Relaxed structures from a DFT study of P on Te's site at the coherent twin boundary on (111) in ZnTe (F-43m)

They can include metastable forms and reference structures, such as a clean host or a free molecule. Learned potentials proposed many of the starting structures, and made any amorphous part.

A guest at one site (PTe119Zn120, charge -1), relaxed in r2SCAN:
240
Lattice="12.9704 -7.4884 0 0 14.9769 0 0 0 35.3345" pbc="T T T"
Zn 6.486 -3.744 0.002
Zn 10.813 -3.747 0.012
Zn 0.001 0 0.009
Zn 4.323 0 0.009
Zn 8.648 -0.001 0.002
Zn 2.162 3.743 0.009
Zn 6.481 3.742 0.012
Zn 10.808 3.744 0.002
Zn 0.001 7.489 0.002
Zn 4.323 7.489 0.002
Zn 8.647 7.487 0.002
Zn 2.162 11.237 0.012
Te 6.488 -3.745 2.641
Te 0.003 0.001 2.647
Te 4.321 0.001 2.647
Te 8.648 -0.002 2.641
Te 2.162 3.741 2.647
Te 10.807 3.744 2.641
Te 0.001 7.49 2.641
Te 4.323 7.49 2.641
Te 8.646 7.486 2.641
Te 10.82 -3.751 2.653
Te 6.474 3.737 2.653
Te 2.162 11.245 2.653
Zn 8.651 -4.993 3.534
Zn 10.811 -1.251 3.535
Zn 6.484 -1.247 3.536
Zn 8.644 2.495 3.535
Zn 2.162 6.238 3.536
Zn 6.484 6.238 3.535
Zn 10.811 6.241 3.535
Zn 0.002 9.987 3.534
Zn 4.323 9.987 3.535
Zn 2.162 -1.234 3.572
Zn 0.013 2.489 3.572
Zn 4.312 2.489 3.572
Te 8.653 -4.997 6.172
Te 10.815 -1.251 6.172
Te 2.162 -1.202 6.204
Te 6.483 -1.247 6.17
Te 0.041 2.472 6.204
Te 4.283 2.472 6.204
Te 8.641 2.492 6.172
Te 2.162 6.236 6.17
Te 6.479 6.237 6.172
Te 10.812 6.242 6.17
Te 0 9.991 6.172
Te 4.324 9.991 6.172
Zn 10.828 -6.233 7.07
Zn 4.308 -2.484 7.07
Zn 8.645 -2.495 7.054
Zn 10.809 1.248 7.058
Zn 6.466 1.255 7.07
Zn 0.003 4.972 7.07
Zn 4.321 4.972 7.07
Zn 8.649 4.993 7.054
Zn 2.162 8.734 7.054
Zn 6.486 8.736 7.058
Zn 0.017 12.493 7.07
Zn 2.162 1.248 7.379
Te 10.865 -6.229 9.716
Te 4.285 -2.454 9.716
Te 8.651 -2.499 9.707
P 2.162 1.247 9.707
Te 10.809 1.248 9.711
Te 6.429 1.26 9.716
Te 0.018 4.937 9.716
Te 4.306 4.937 9.716
Te 8.643 4.99 9.707
Te 2.162 8.741 9.707
Te 6.485 8.736 9.711
Te 0.039 12.523 9.716
Zn 2.162 -0.943 10.478
Zn 0.265 2.343 10.478
Zn 4.059 2.343 10.478
Zn 8.681 -5.008 10.57
Zn 10.839 -1.27 10.571
Zn 6.475 -1.243 10.56
Zn 8.613 2.481 10.571
Zn 2.161 6.229 10.559
Zn 6.455 6.218 10.57
Zn 10.818 6.246 10.559
Zn 0.004 10.021 10.57
Zn 4.32 10.021 10.57
Te 8.652 -4.994 13.225
Te 10.813 -1.251 13.226
Te 2.162 -1.228 13.175
Te 6.478 -1.244 13.223
Te 0.017 2.486 13.175
Te 4.306 2.486 13.175
Te 8.642 2.494 13.226
Te 2.162 6.232 13.223
Te 6.481 6.237 13.226
Te 10.816 6.244 13.223
Te 0.001 9.989 13.226
Te 4.322 9.989 13.226
Zn 10.839 -3.762 14.073
Zn 6.488 -3.739 14.093
Zn 0.022 0.012 14.09
Zn 4.302 0.013 14.091
Zn 8.643 -0.006 14.093
Zn 2.162 3.719 14.09
Zn 6.455 3.727 14.073
Zn 10.805 3.75 14.093
Zn 0.007 7.488 14.093
Zn 4.317 7.488 14.093
Zn 8.65 7.482 14.093
Zn 2.161 11.268 14.073
Te 10.815 -3.748 16.74
Te 6.479 3.741 16.741
Te 2.162 11.24 16.741
Te 6.486 -3.744 16.754
Te 0.001 0.001 16.752
Te 4.322 0.001 16.752
Te 8.647 -0.001 16.754
Te 2.162 3.743 16.752
Te 10.808 3.744 16.754
Te 0.001 7.489 16.754
Te 4.323 7.489 16.754
Te 8.646 7.487 16.754
Zn 10.811 -6.241 17.628
Zn 4.322 -2.494 17.628
Zn 8.654 -2.5 17.624
Zn 2.162 1.248 17.632
Zn 6.482 1.248 17.628
Zn 10.808 1.248 17.631
Zn 0.001 4.99 17.628
Zn 4.322 4.99 17.628
Zn 8.64 4.988 17.625
Zn 2.162 8.745 17.625
Zn 6.485 8.736 17.63
Zn 0.001 12.483 17.628
Te 10.808 -6.24 20.287
Te 4.323 -2.496 20.287
Te 8.649 -2.497 20.284
Te 2.162 1.248 20.29
Te 6.485 1.248 20.287
Te 10.809 1.248 20.289
Te 0 4.992 20.287
Te 4.324 4.992 20.287
Te 8.645 4.991 20.284
Te 2.162 8.739 20.284
Te 6.485 8.737 20.288
Te 0 12.481 20.287
Zn 8.647 -4.992 21.169
Zn 2.162 -1.248 21.169
Zn 6.486 -1.249 21.166
Zn 10.809 -1.249 21.169
Zn 0 2.496 21.169
Zn 4.323 2.496 21.169
Zn 8.646 2.496 21.169
Zn 2.161 6.242 21.166
Zn 6.485 6.24 21.169
Zn 10.807 6.24 21.166
Zn 0 9.985 21.169
Zn 4.323 9.985 21.169
Te 8.647 -4.992 23.823
Te 2.162 -1.248 23.823
Te 6.486 -1.248 23.821
Te 10.809 -1.248 23.823
Te 0 2.496 23.823
Te 4.324 2.496 23.823
Te 8.647 2.496 23.823
Te 2.162 6.241 23.821
Te 6.485 6.24 23.823
Te 10.808 6.24 23.821
Te 0 9.985 23.823
Te 4.323 9.985 23.823
Zn 6.485 -3.744 24.712
Zn 10.808 -3.744 24.713
Zn -0.001 0 24.712
Zn 4.324 0 24.712
Zn 8.647 0 24.712
Zn 2.162 3.745 24.712
Zn 6.485 3.744 24.713
Zn 10.809 3.744 24.712
Zn 0 7.488 24.712
Zn 4.323 7.488 24.712
Zn 8.647 7.488 24.712
Zn 2.162 11.233 24.713
Te 6.485 -3.744 27.373
Te 10.809 -3.744 27.373
Te 0 0 27.373
Te 4.324 0 27.373
Te 8.647 0 27.373
Te 2.162 3.745 27.373
Te 6.485 3.744 27.373
Te 10.809 3.744 27.373
Te 0 7.488 27.373
Te 4.323 7.488 27.373
Te 8.647 7.488 27.373
Te 2.162 11.233 27.373
Zn 8.647 -4.992 28.265
Zn 2.162 -1.248 28.265
Zn 6.486 -1.248 28.267
Zn 10.809 -1.248 28.265
Zn 0 2.496 28.265
Zn 4.324 2.496 28.265
Zn 8.647 2.496 28.265
Zn 2.162 6.241 28.266
Zn 6.485 6.24 28.265
Zn 10.809 6.24 28.267
Zn 0 9.985 28.265
Zn 4.324 9.985 28.265
Te 8.648 -4.993 30.91
Te 2.162 -1.248 30.91
Te 6.486 -1.249 30.912
Te 10.809 -1.249 30.91
Te 0 2.496 30.91
Te 4.324 2.496 30.91
Te 8.646 2.496 30.91
Te 2.162 6.241 30.912
Te 6.485 6.24 30.91
Te 10.808 6.24 30.912
Te 0 9.985 30.91
Te 4.324 9.985 30.91
Zn 10.809 -6.241 31.803
Zn 4.324 -2.496 31.803
Zn 8.649 -2.497 31.803
Zn 2.162 1.248 31.802
Zn 6.485 1.248 31.803
Zn 10.809 1.248 31.8
Zn 0.001 4.992 31.803
Zn 4.323 4.992 31.803
Zn 8.646 4.991 31.803
Zn 2.162 8.738 31.803
Zn 6.485 8.736 31.8
Zn 0 12.481 31.803
Te 10.81 -6.241 34.446
Te 4.324 -2.495 34.446
Te 8.651 -2.499 34.447
Te 2.162 1.248 34.445
Te 6.485 1.247 34.446
Te 10.809 1.248 34.442
Te 0.001 4.992 34.446
Te 4.323 4.992 34.446
Te 8.643 4.99 34.447
Te 2.162 8.741 34.447
Te 6.485 8.736 34.442
Te 0 12.482 34.446

A guest at one site (PTe119Zn120, charge -1), relaxed in r2SCAN:
240
Lattice="12.9704 -7.4884 0 0 14.9769 0 0 0 35.3345" pbc="T T T"
Zn 6.484 -3.742 0.004
Zn 10.811 -3.743 0.004
Zn 0.003 0.003 0.008
Zn 4.323 0.014 0.042
Zn 8.644 0.003 0.008
Zn 2.173 3.738 0.042
Zn 6.473 3.738 0.042
Zn 10.807 3.745 0.004
Zn 0.001 7.487 0.004
Zn 4.323 7.486 0.007
Zn 8.646 7.487 0.004
Zn 2.163 11.235 0.004
Te 6.484 -3.741 2.642
Te 10.811 -3.744 2.642
Te 0.01 0.007 2.643
Te 8.637 0.007 2.643
Te 10.806 3.744 2.642
Te 0.002 7.487 2.642
Te 4.323 7.478 2.643
Te 8.645 7.487 2.642
Te 2.162 11.236 2.642
Te 4.323 0.049 2.675
Te 2.203 3.721 2.675
Te 6.444 3.721 2.675
Zn 8.647 -4.992 3.524
Zn 2.186 -1.241 3.534
Zn 6.461 -1.241 3.534
Zn 10.799 -1.242 3.516
Zn 0.018 2.514 3.534
Zn 8.629 2.515 3.534
Zn 2.156 6.217 3.534
Zn 6.491 6.217 3.534
Zn 10.818 6.247 3.516
Zn 0 9.985 3.524
Zn 4.323 9.975 3.516
Zn 4.323 2.497 3.844
Te 8.647 -4.992 6.167
Te 2.177 -1.192 6.17
Te 6.469 -1.192 6.169
Te 10.805 -1.245 6.159
Te 0.056 2.483 6.17
P 4.324 2.497 6.163
Te 8.591 2.483 6.169
Te 2.201 6.2 6.169
Te 6.445 6.2 6.169
Te 10.812 6.243 6.159
Te 0 9.985 6.167
Te 4.323 9.981 6.159
Zn 2.425 1.401 6.932
Zn 6.222 1.401 6.932
Zn 4.323 4.689 6.931
Zn 10.842 -6.226 7.027
Zn 4.324 -2.482 7.009
Zn 8.619 -2.473 7.027
Zn 10.775 1.262 7.027
Zn 0.011 4.986 7.01
Zn 8.636 4.986 7.009
Zn 2.167 8.702 7.027
Zn 6.48 8.702 7.027
Zn 0.028 12.504 7.027
Te 2.184 1.261 9.647
Te 6.463 1.261 9.647
Te 4.324 4.967 9.647
Te 10.816 -6.236 9.694
Te 4.323 -2.497 9.685
Te 8.64 -2.492 9.694
Te 10.801 1.252 9.694
Te -0.001 4.993 9.685
Te 8.648 4.993 9.684
Te 2.162 8.728 9.694
Te 6.485 8.728 9.694
Te 0.007 12.485 9.694
Zn 8.647 -4.992 10.565
Zn 2.171 -1.219 10.551
Zn 6.476 -1.219 10.551
Zn 10.81 -1.249 10.565
Zn 0.03 2.49 10.551
Zn 4.323 2.496 10.584
Zn 8.617 2.49 10.551
Zn 2.183 6.218 10.551
Zn 6.464 6.218 10.551
Zn 10.807 6.24 10.565
Zn 0 9.985 10.565
Zn 4.324 9.986 10.565
Te 8.647 -4.992 13.223
Te 2.164 -1.243 13.215
Te 6.483 -1.243 13.215
Te 10.808 -1.248 13.223
Te 0.005 2.496 13.215
Te 4.324 2.496 13.238
Te 8.642 2.496 13.215
Te 2.165 6.236 13.215
Te 6.483 6.236 13.215
Te 10.809 6.24 13.223
Te 0 9.985 13.223
Te 4.324 9.984 13.223
Zn 6.485 -3.739 14.095
Zn 10.814 -3.747 14.095
Zn 0.004 0.002 14.097
Zn 4.324 0.001 14.104
Zn 8.644 0.002 14.097
Zn 2.162 3.744 14.104
Zn 6.485 3.744 14.104
Zn 10.804 3.741 14.095
Zn 0.005 7.485 14.095
Zn 4.324 7.484 14.097
Zn 8.642 7.485 14.095
Zn 2.162 11.238 14.095
Te 6.485 -3.744 16.755
Te 10.81 -3.745 16.755
Te 0.001 0 16.756
Te 4.324 -0.002 16.762
Te 8.647 0 16.756
Te 2.161 3.745 16.762
Te 6.487 3.745 16.762
Te 10.808 3.743 16.754
Te 0.001 7.487 16.754
Te 4.324 7.487 16.756
Te 8.647 7.487 16.754
Te 2.162 11.233 16.754
Zn 10.809 -6.241 17.636
Zn 8.648 -2.497 17.636
Zn 2.162 1.247 17.64
Zn 6.486 1.247 17.64
Zn 10.809 1.247 17.636
Zn -0.001 4.992 17.64
Zn 4.324 4.992 17.64
Zn 8.648 4.992 17.64
Zn 2.162 8.736 17.636
Zn 6.485 8.736 17.636
Zn 0 12.48 17.636
Zn 4.324 12.479 17.64
Te 10.809 -6.241 20.291
Te 4.324 -2.498 20.294
Te 8.647 -2.497 20.291
Te 2.162 1.247 20.295
Te 6.486 1.247 20.295
Te 10.809 1.248 20.291
Te -0.001 4.992 20.294
Te 4.324 4.992 20.295
Te 8.648 4.992 20.294
Te 2.162 8.736 20.291
Te 6.486 8.736 20.291
Te 0 12.48 20.291
Zn 8.647 -4.993 21.177
Zn 2.162 -1.249 21.178
Zn 6.486 -1.249 21.178
Zn 10.808 -1.248 21.178
Zn 0 2.496 21.178
Zn 4.324 2.496 21.178
Zn 8.648 2.496 21.178
Zn 2.162 6.24 21.178
Zn 6.486 6.24 21.178
Zn 10.81 6.24 21.178
Zn 0 9.984 21.177
Zn 4.324 9.983 21.178
Te 8.647 -4.993 23.827
Te 2.162 -1.249 23.828
Te 6.486 -1.249 23.828
Te 10.808 -1.248 23.828
Te 0 2.495 23.828
Te 4.324 2.496 23.829
Te 8.647 2.495 23.828
Te 2.162 6.24 23.828
Te 6.485 6.24 23.828
Te 10.809 6.24 23.828
Te 0 9.984 23.827
Te 4.324 9.984 23.828
Zn 6.485 -3.745 24.721
Zn 10.809 -3.745 24.721
Zn 0 -0.001 24.723
Zn 4.324 -0.001 24.721
Zn 8.647 -0.001 24.723
Zn 2.162 3.744 24.721
Zn 6.486 3.744 24.721
Zn 10.809 3.744 24.721
Zn 0 7.488 24.721
Zn 4.324 7.488 24.723
Zn 8.647 7.488 24.721
Zn 2.162 11.232 24.721
Te 6.485 -3.744 27.378
Te 10.809 -3.744 27.378
Te 0 0 27.38
Te 4.324 0 27.378
Te 8.648 0 27.38
Te 2.162 3.744 27.378
Te 6.485 3.744 27.378
Te 10.808 3.744 27.378
Te 0.001 7.488 27.378
Te 4.324 7.489 27.38
Te 8.647 7.488 27.378
Te 2.162 11.233 27.378
Zn 8.647 -4.992 28.272
Zn 2.162 -1.248 28.274
Zn 6.485 -1.248 28.274
Zn 10.81 -1.249 28.275
Zn 0.001 2.496 28.274
Zn 4.324 2.496 28.273
Zn 8.647 2.496 28.274
Zn 2.162 6.24 28.274
Zn 6.485 6.24 28.274
Zn 10.808 6.24 28.275
Zn 0 9.985 28.272
Zn 4.324 9.986 28.275
Te 8.647 -4.992 30.913
Te 2.162 -1.247 30.916
Te 6.485 -1.247 30.916
Te 10.812 -1.25 30.917
Te 0.001 2.496 30.916
Te 4.323 2.497 30.914
Te 8.646 2.496 30.916
Te 2.162 6.24 30.916
Te 6.484 6.24 30.916
Te 10.805 6.239 30.917
Te 0 9.985 30.913
Te 4.323 9.989 30.917
Zn 10.809 -6.241 31.807
Zn 4.323 -2.491 31.817
Zn 8.647 -2.495 31.807
Zn 2.163 1.249 31.813
Zn 6.484 1.249 31.813
Zn 10.809 1.248 31.806
Zn 0.004 4.99 31.817
Zn 4.323 4.991 31.813
Zn 8.643 4.99 31.816
Zn 2.162 8.737 31.807
Zn 6.485 8.737 31.807
Zn -0.001 12.482 31.807
Te 10.808 -6.241 34.446
Te 8.648 -2.495 34.446
Te 10.808 1.247 34.446
Te 12.969 4.994 34.446
Te 2.163 8.738 34.446
Te 6.484 8.738 34.446
Te 4.323 -2.483 34.458
Te 2.165 1.25 34.451
Te 6.482 1.25 34.451
Te 0.011 4.987 34.458
Te 4.323 4.99 34.451
Te 8.636 4.987 34.458

A guest at one site (PTe119Zn120, charge -1), relaxed in r2SCAN:
240
Lattice="12.9704 -7.4884 0 0 14.9769 0 0 0 35.3345" pbc="T T T"
Zn 6.485 -3.743 -0.002
Zn 10.81 -3.745 -0.002
Zn 0 0 -0.002
Zn 4.324 0 -0.002
Zn 8.647 0 -0.002
Zn 2.162 3.744 -0.002
Zn 6.486 3.744 -0.002
Zn 10.808 3.743 -0.002
Zn 0.001 7.488 -0.002
Zn 4.324 7.488 -0.002
Zn 8.646 7.488 -0.001
Zn 2.162 11.234 -0.002
Te 6.486 -3.742 2.642
Te 10.811 -3.746 2.642
Te 0 0 2.641
Te 4.324 0 2.641
Te 8.647 0 2.641
Te 2.162 3.744 2.641
Te 6.485 3.744 2.641
Te 10.806 3.742 2.642
Te 0.003 7.487 2.642
Te 4.324 7.488 2.641
Te 8.644 7.487 2.642
Te 2.162 11.235 2.642
Zn 8.647 -4.993 3.532
Zn 2.162 -1.245 3.54
Zn 6.485 -1.245 3.54
Zn 10.81 -1.249 3.533
Zn 0.003 2.494 3.54
Zn 4.324 2.496 3.537
Zn 8.644 2.494 3.54
Zn 2.165 6.238 3.54
Zn 6.483 6.238 3.54
Zn 10.808 6.239 3.533
Zn 0 9.984 3.532
Zn 4.324 9.985 3.533
Te 8.647 -4.993 6.171
Te 2.163 -1.24 6.18
Te 6.485 -1.24 6.18
Te 10.811 -1.249 6.172
Te 0.008 2.492 6.18
Te 4.324 2.496 6.173
Te 8.64 2.492 6.18
Te 2.169 6.235 6.18
Te 6.479 6.235 6.18
Te 10.807 6.239 6.172
Te 0 9.984 6.171
Te 4.324 9.986 6.172
Zn 10.811 -6.24 7.069
Zn 4.324 -2.494 7.075
Zn 8.646 -2.495 7.069
Zn 10.807 1.248 7.069
Zn 2.173 1.254 7.106
Zn 6.474 1.254 7.106
Zn 0.002 4.991 7.076
Zn 4.324 4.979 7.106
Zn 8.646 4.991 7.075
Zn 2.163 8.734 7.069
Zn 6.485 8.734 7.069
Zn 0.002 12.482 7.069
Te 10.812 -6.241 9.716
Te 4.324 -2.485 9.72
Te 8.646 -2.494 9.716
Te 10.806 1.247 9.716
Te 2.202 1.271 9.747
Te 6.445 1.271 9.747
Te 4.324 4.945 9.748
Te 0.01 4.986 9.72
Te 8.637 4.986 9.72
Te 2.164 8.734 9.716
Te 6.484 8.734 9.716
Te 0.002 12.483 9.716
Zn 8.647 -4.993 10.602
Zn 10.818 -1.254 10.598
Zn 2.155 -1.225 10.613
Zn 6.493 -1.225 10.613
Zn 0.017 2.478 10.614
Zn 8.63 2.478 10.613
Zn 2.187 6.234 10.614
Zn 6.461 6.234 10.614
Zn 10.8 6.234 10.598
Zn 0 9.984 10.602
Zn 4.324 9.995 10.598
Zn 4.324 2.495 10.914
Te 8.648 -4.993 13.243
Te 10.812 -1.25 13.24
Te 2.201 -1.207 13.248
Te 6.447 -1.206 13.248
Te 0.056 2.508 13.248
P 4.324 2.496 13.234
Te 8.591 2.508 13.248
Te 2.179 6.185 13.248
Te 6.469 6.185 13.248
Te 10.806 6.238 13.24
Te 0 9.984 13.243
Te 4.324 9.988 13.239
Zn 4.324 0.305 14
Zn 2.426 3.591 14.001
Zn 6.222 3.591 14.001
Zn 10.843 -3.759 14.098
Zn 6.482 -3.708 14.098
Zn 0.012 0.006 14.087
Zn 8.636 0.006 14.087
Zn 10.775 3.729 14.098
Zn 0.03 7.466 14.098
Zn 4.324 7.475 14.087
Zn 8.618 7.466 14.098
Zn 2.166 11.268 14.098
Te 4.324 0.02 16.702
Te 2.18 3.734 16.702
Te 6.468 3.734 16.702
Te 6.485 -3.74 16.755
Te 10.814 -3.746 16.755
Te 0.008 0.004 16.753
Te 8.64 0.004 16.753
Te 10.804 3.742 16.755
Te 0.004 7.485 16.755
Te 4.324 7.48 16.753
Te 8.643 7.485 16.755
Te 2.163 11.237 16.755
Zn 4.324 -2.461 17.601
Zn 8.651 -2.491 17.623
Zn 10.806 1.242 17.624
Zn 2.184 1.261 17.619
Zn 6.463 1.26 17.619
Zn 0.031 4.974 17.602
Zn 4.324 4.966 17.619
Zn 8.616 4.974 17.602
Zn 12.967 4.998 17.623
Zn 2.169 8.736 17.623
Zn 6.479 8.736 17.624
Zn 10.813 8.73 17.624
Te 10.809 -6.242 20.284
Te 4.324 -2.489 20.269
Te 8.648 -2.496 20.284
Te 2.164 1.249 20.281
Te 6.484 1.249 20.281
Te 10.809 1.247 20.284
Te 0.007 4.988 20.27
Te 4.324 4.991 20.281
Te 8.641 4.988 20.27
Te 2.163 8.737 20.284
Te 6.485 8.737 20.284
Te -0.001 12.481 20.284
Zn 8.647 -4.993 21.16
Zn 10.816 -1.253 21.154
Zn 2.163 -1.246 21.158
Zn 6.484 -1.246 21.158
Zn 0.004 2.496 21.158
Zn 4.324 2.496 21.161
Zn 8.644 2.496 21.158
Zn 2.164 6.237 21.158
Zn 6.484 6.237 21.158
Zn 10.802 6.236 21.154
Zn 0 9.984 21.16
Zn 4.324 9.993 21.154
Te 8.647 -4.993 23.818
Te 2.162 -1.248 23.816
Te 6.485 -1.248 23.816
Te 10.811 -1.25 23.814
Te 0 2.496 23.816
Te 4.324 2.496 23.819
Te 8.647 2.496 23.816
Te 2.162 6.24 23.816
Te 6.486 6.24 23.816
Te 10.807 6.239 23.814
Te 0 9.984 23.818
Te 4.324 9.987 23.813
Zn 6.485 -3.744 24.703
Zn 10.809 -3.745 24.703
Zn 4.324 0 24.704
Zn 8.648 -0.001 24.7
Zn 2.162 3.744 24.704
Zn 6.485 3.744 24.704
Zn 10.808 3.744 24.703
Zn 0 7.488 24.703
Zn 4.324 7.49 24.7
Zn 8.647 7.488 24.703
Zn 2.162 11.233 24.703
Zn -0.001 14.976 24.7
Te 6.485 -3.744 27.368
Te 10.809 -3.744 27.368
Te 0 0 27.366
Te 4.324 0 27.368
Te 8.648 0 27.366
Te 2.162 3.744 27.368
Te 6.486 3.744 27.368
Te 10.809 3.744 27.368
Te 0 7.488 27.368
Te 4.324 7.489 27.366
Te 8.647 7.488 27.368
Te 2.162 11.232 27.368
Zn 8.647 -4.992 28.257
Zn 2.161 -1.248 28.256
Zn 6.486 -1.248 28.256
Zn 10.809 -1.248 28.257
Zn 0 2.495 28.256
Zn 4.324 2.496 28.257
Zn 8.647 2.495 28.256
Zn 2.162 6.241 28.256
Zn 6.485 6.241 28.256
Zn 10.809 6.24 28.256
Zn 0 9.984 28.257
Zn 4.324 9.984 28.256
Te 8.647 -4.993 30.906
Te 2.161 -1.248 30.905
Te 6.486 -1.248 30.905
Te 10.809 -1.248 30.905
Te 0 2.496 30.905
Te 4.324 2.496 30.906
Te 8.647 2.496 30.905
Te 2.162 6.24 30.905
Te 6.485 6.24 30.905
Te 10.809 6.24 30.905
Te 0 9.984 30.906
Te 4.324 9.984 30.905
Zn 10.809 -6.241 31.794
Zn 4.324 -2.496 31.793
Zn 8.647 -2.496 31.794
Zn 2.162 1.248 31.794
Zn 6.485 1.248 31.794
Zn 10.809 1.248 31.794
Zn 0 4.992 31.793
Zn 4.324 4.992 31.794
Zn 8.647 4.992 31.793
Zn 2.162 8.737 31.794
Zn 6.485 8.737 31.794
Zn 0 12.481 31.794
Te 10.808 -6.241 34.441
Te 4.324 -2.496 34.44
Te 8.648 -2.497 34.441
Te 2.162 1.248 34.441
Te 6.485 1.248 34.441
Te 10.809 1.247 34.441
Te 0 4.992 34.44
Te 4.324 4.992 34.441
Te 8.647 4.992 34.44
Te 2.162 8.737 34.441
Te 6.485 8.737 34.441
Te -0.001 12.48 34.441
